Relaxed point defects in MgNa2O2 (Immm)

Each is one defect in a periodic cell, named by the atoms that it adds and removes. Nearby atoms may have rearranged, and its site needn't be the most stable one. Unless it was free, the lattice is the bulk crystal's, which may come from another functional.

One interstitial He atom (HeMg10Na20O20), relaxed in r2SCAN with the lattice free:
51
Lattice="8.7842 0 0.0001 -6.5882 7.5493 -5.2575 6.5882 7.5493 5.2575" pbc="T T T"
Mg -6.586 7.549 -5.255
Mg -2.198 7.549 -5.241
O -2.198 6.039 -3.873
O 2.198 6.039 -3.886
O -2.197 9.059 -3.869
O 2.197 9.059 -3.89
Na 0.002 6.041 -3.094
Na 4.389 6.038 -3.086
Na 0.003 9.059 -3.092
Na 4.388 9.059 -3.088
Na 2.198 4.531 -2.152
Na 2.196 7.547 -2.161
Na 2.196 10.572 -2.161
Na -2.198 4.528 -2.144
Na -2.197 7.542 -2.149
Na -2.197 10.576 -2.149
O 0.003 4.53 -1.365
O 4.39 4.53 -1.352
O 4.377 7.55 -1.356
O 0.015 7.55 -1.361
O 0.015 10.568 -1.361
O 4.377 10.569 -1.356
Mg 0.002 3.02 0.002
Mg 4.39 3.02 0.017
Mg 0.013 6.04 0.006
Mg 4.379 6.04 0.014
Mg 0.053 9.059 0.008
Mg 4.34 9.059 0.012
He 6.588 9.059 0.012
Mg 0.013 12.078 0.006
Mg 4.379 12.078 0.014
O 4.39 4.53 1.384
O 8.786 4.53 1.371
O 8.799 7.55 1.376
O 4.378 7.55 1.38
O 4.378 10.568 1.38
O 8.799 10.568 1.376
Na 6.59 4.528 2.164
Na 10.978 4.531 2.171
Na 6.589 7.542 2.168
Na 10.98 7.547 2.18
Na 6.589 10.576 2.168
Na 10.98 10.572 2.18
Na 4.39 6.041 3.113
Na 8.787 6.038 3.106
Na 4.389 9.059 3.111
Na 8.788 9.059 3.108
O 6.591 6.039 3.893
O 10.978 6.039 3.906
O 6.589 9.059 3.888
O 10.98 9.059 3.909
